Relaxed point defects in TiLi2CdTe4 (I-42m)

Each is one defect in a periodic cell, named by the atoms that it adds and removes. Nearby atoms may have rearranged, and its site needn't be the most stable one. Unless it was free, the lattice is the bulk crystal's, which may come from another functional.

One Cd vacancy (Cd7Li16Te32Ti8, net moment 1.7 μB), relaxed in r2SCAN+rVV10:
63
Lattice="-12.5704 0 0 0 -12.5704 0 18.8557 18.8557 12.7352" pbc="T T T"
Cd -9.44 -9.44 0.039
Ti 0 -6.285 0
Cd -3.131 -3.131 0.039
Ti -6.285 0 0
Ti 0 0 0.019
Te -1.434 -7.813 1.566
Te -7.748 -7.748 1.577
Te -4.822 -4.822 1.577
Te 1.434 -4.757 1.566
Te -1.461 -1.461 1.617
Te -7.813 -1.434 1.566
Te -4.757 1.434 1.566
Te 1.461 1.461 1.617
Li -3.137 -6.332 3.149
Li 3.137 -6.238 3.149
Li -6.332 -3.137 3.149
Li -6.238 3.137 3.149
Li 0.077 -3.046 3.313
Li 3.046 -0.077 3.313
Li -3.046 0.077 3.313
Li -0.077 3.046 3.313
Te -1.658 -4.651 4.737
Te -4.651 -1.658 4.737
Te 4.651 1.658 4.737
Te 1.658 4.651 4.737
Te 4.589 -4.589 4.809
Te -4.589 4.589 4.809
Te 1.563 -1.563 5.173
Te -1.563 1.563 5.173
Ti -3.14 -3.14 6.284
Ti 3.14 3.14 6.284
Cd 6.285 0 6.368
Cd 0 6.285 6.368
Cd 6.285 6.285 6.368
Ti 9.431 3.14 6.451
Ti 3.14 9.431 6.451
Te 1.563 1.563 7.562
Te 11.007 11.007 7.562
Te 4.589 4.589 7.926
Te 7.982 7.982 7.926
Te 7.92 1.658 7.998
Te 10.913 4.651 7.998
Te 1.658 7.92 7.998
Te 4.651 10.913 7.998
Li 12.648 3.046 9.423
Li 12.493 9.524 9.423
Li 9.524 12.493 9.423
Li 3.046 12.648 9.423
Li 6.238 3.137 9.587
Li 3.137 6.238 9.587
Li 9.433 6.332 9.587
Li 6.332 9.433 9.587
Te 14.032 11.109 11.118
Te 11.109 14.032 11.118
Te 7.748 4.822 11.158
Te 14.005 4.757 11.17
Te 4.822 7.748 11.158
Te 11.136 7.813 11.17
Te 7.813 11.136 11.17
Te 4.757 14.005 11.17
Cd 15.701 9.44 12.696
Ti 12.57 12.57 12.716
Cd 9.44 15.701 12.696
